Relaxed surfaces of VRu4Si3 (P4/mmm)

Miller indices refer to the conventional cell with roughly a = 4.2 Å, c = 5.9 Å. A slab's termination, or an adsorbate's site, needn't be the most stable one. Unless it was free, the lattice is the bulk crystal's, which may come from another functional.

A (100) slab (24 Ru, 18 Si and 6 V atoms, net moment 0.4 μB), relaxed in RPBE with the first 24 atoms held:
48
Lattice="7.2698 0 0 -2.4428 6.8471 0 0 0 25.032" pbc="T T F"
Si 4.842 1.712 5.828
Si -0.015 5.135 5.828
V 0 0 6.049
V 2.414 3.424 6.049
Ru 2.467 0.823 6.174
Ru -0.053 2.6 6.174
Ru 4.881 4.247 6.174
Ru 2.36 6.024 6.174
Si 3.635 0 8.118
Si 1.207 1.712 8.076
Si -1.221 3.424 8.118
Si 3.62 5.135 8.076
Ru 6.037 0.869 8.168
Ru 3.646 2.555 8.168
Ru 1.181 4.293 8.168
Ru -1.21 5.978 8.168
V 0 0 10.219
Ru 2.453 0.833 10.219
Si 4.842 1.712 10.219
Ru -0.04 2.59 10.219
V 2.414 3.424 10.219
Ru 4.867 4.257 10.219
Si -0.015 5.135 10.219
Ru 2.374 6.014 10.219
Si 3.635 0 12.291
Ru 6.024 0.878 12.29
Si 1.207 1.712 12.329
Ru 3.659 2.545 12.29
Si -1.221 3.424 12.291
Ru 1.168 4.302 12.29
Si 3.62 5.135 12.329
Ru -1.197 5.969 12.29
Ru 2.451 0.835 14.329
Ru -0.037 2.589 14.329
Ru 4.864 4.258 14.329
Ru 2.376 6.012 14.329
Si 4.842 1.712 14.433
Si -0.015 5.135 14.433
V 0 0 14.508
V 2.414 3.424 14.508
Ru 6.01 0.888 16.399
Si 1.207 1.712 16.447
Ru 3.674 2.535 16.399
Ru 1.153 4.312 16.399
Si 3.62 5.135 16.447
Ru -1.183 5.959 16.399
Si 3.635 0 16.671
Si -1.221 3.424 16.671

A (100) slab with H added as an adsorbate (1 H, 24 Ru, 18 Si and 6 V atoms, net moment 1.5 μB), relaxed in RPBE with the first 24 atoms held:
49
Lattice="7.2698 0 0 -2.4428 6.8471 0 0 0 25.032" pbc="T T F"
Si 3.635 0 5.86
Si -1.221 3.424 5.86
Ru 6.011 0.887 6.118
Si 1.207 1.712 6.071
Ru 3.672 2.536 6.118
Ru 1.155 4.311 6.118
Si 3.62 5.135 6.071
Ru -1.184 5.96 6.118
V 0 0 8.012
V 2.414 3.424 8.012
Si 4.842 1.712 8.083
Si -0.015 5.135 8.083
Ru 2.449 0.836 8.19
Ru -0.035 2.587 8.19
Ru 4.862 4.26 8.19
Ru 2.378 6.011 8.19
Si 3.635 0 10.219
Ru 6.023 0.879 10.219
Si 1.207 1.712 10.219
Ru 3.66 2.545 10.219
Si -1.221 3.424 10.219
Ru 1.167 4.302 10.219
Si 3.62 5.135 10.219
Ru -1.196 5.968 10.219
Ru 2.449 0.836 12.302
Si 4.843 1.712 12.278
Ru -0.036 2.587 12.302
V 2.416 3.428 12.324
Ru 4.866 4.259 12.285
Si -0.015 5.136 12.278
Ru 2.376 6.014 12.285
V 4.825 6.844 12.327
Ru 6.025 0.857 14.358
Si 1.209 1.715 14.416
Ru 3.665 2.565 14.353
Si 6.03 3.438 14.384
Ru 1.184 4.313 14.353
Ru -1.217 5.962 14.358
Si 1.212 6.835 14.384
Si 3.618 5.132 14.458
Ru 2.478 0.818 16.309
Ru -0.063 2.609 16.309
Ru 4.878 4.245 16.386
Ru 2.36 6.021 16.386
V 0.042 0.059 16.502
V 2.38 3.375 16.493
Si 4.846 1.712 16.69
Si -0.016 5.14 16.69
H 3.879 5.503 17.397

A (100) slab with H added as an adsorbate (1 H, 24 Ru, 18 Si and 6 V atoms, net moment 1.6 μB), relaxed in RPBE with the first 24 atoms held:
49
Lattice="7.2698 0 0 -2.4428 6.8471 0 0 0 25.032" pbc="T T F"
Si 3.635 0 5.86
Si -1.221 3.424 5.86
Ru 6.011 0.887 6.118
Si 1.207 1.712 6.071
Ru 3.672 2.536 6.118
Ru 1.155 4.311 6.118
Si 3.62 5.135 6.071
Ru -1.184 5.96 6.118
V 0 0 8.012
V 2.414 3.424 8.012
Si 4.842 1.712 8.083
Si -0.015 5.135 8.083
Ru 2.449 0.836 8.19
Ru -0.035 2.587 8.19
Ru 4.862 4.26 8.19
Ru 2.378 6.011 8.19
Si 3.635 0 10.219
Ru 6.023 0.879 10.219
Si 1.207 1.712 10.219
Ru 3.66 2.545 10.219
Si -1.221 3.424 10.219
Ru 1.167 4.302 10.219
Si 3.62 5.135 10.219
Ru -1.196 5.968 10.219
Ru 2.45 0.835 12.303
Si 4.843 1.711 12.28
Ru -0.033 2.586 12.302
V 2.418 3.427 12.327
Ru 4.867 4.256 12.283
Si -0.013 5.134 12.28
Ru 2.376 6.012 12.283
V 4.826 6.842 12.327
Ru 6.023 0.856 14.356
Si 1.206 1.712 14.422
Ru 3.662 2.568 14.357
Si 6.039 3.43 14.376
Ru 1.189 4.31 14.356
Ru -1.217 5.959 14.357
Si 1.204 6.839 14.375
Si 3.62 5.135 14.456
Ru 2.475 0.818 16.308
Ru -0.062 2.606 16.309
Ru 4.892 4.239 16.382
Ru 2.347 6.033 16.382
V 0.027 0.037 16.511
V 2.388 3.386 16.511
Si 4.841 1.712 16.698
Si -0.015 5.136 16.698
H 3.62 5.135 17.395

A (100) slab with O2H added as an adsorbate (1 H, 2 O, 24 Ru, 18 Si and 6 V atoms, net moment 0.9 μB), relaxed in RPBE with the first 24 atoms held:
51
Lattice="7.2698 0 0 -2.4428 6.8471 0 0 0 25.032" pbc="T T F"
Si 3.635 0 5.86
Si -1.221 3.424 5.86
Ru 6.011 0.887 6.118
Si 1.207 1.712 6.071
Ru 3.672 2.536 6.118
Ru 1.155 4.311 6.118
Si 3.62 5.135 6.071
Ru -1.184 5.96 6.118
V 0 0 8.012
V 2.414 3.424 8.012
Si 4.842 1.712 8.083
Si -0.015 5.135 8.083
Ru 2.449 0.836 8.19
Ru -0.035 2.587 8.19
Ru 4.862 4.26 8.19
Ru 2.378 6.011 8.19
Si 3.635 0 10.219
Ru 6.023 0.879 10.219
Si 1.207 1.712 10.219
Ru 3.66 2.545 10.219
Si -1.221 3.424 10.219
Ru 1.167 4.302 10.219
Si 3.62 5.135 10.219
Ru -1.196 5.968 10.219
V 0 0 12.333
Ru 2.454 0.837 12.287
Si 4.852 1.705 12.288
Ru -0.029 2.592 12.287
V 2.416 3.422 12.324
Ru 4.863 4.255 12.287
Si -0.021 5.141 12.291
Ru 2.376 6.004 12.287
Ru 6.016 0.885 14.327
Ru 3.635 2.564 14.348
Ru 1.186 4.287 14.35
Ru -1.202 5.975 14.339
Si 3.633 0.002 14.393
Si 1.179 1.694 14.441
Si -1.22 3.425 14.391
Si 3.628 5.169 14.439
Ru 2.455 0.836 16.325
Ru -0.066 2.599 16.329
Ru 4.872 4.257 16.324
Ru 2.352 6.035 16.324
V 2.443 3.412 16.465
Si 4.82 1.731 16.635
Si -0.005 5.131 16.609
V -2.406 6.82 16.788
O 4.744 6.828 18.577
H -1.495 5.295 19.066
O -1.83 6.059 19.591
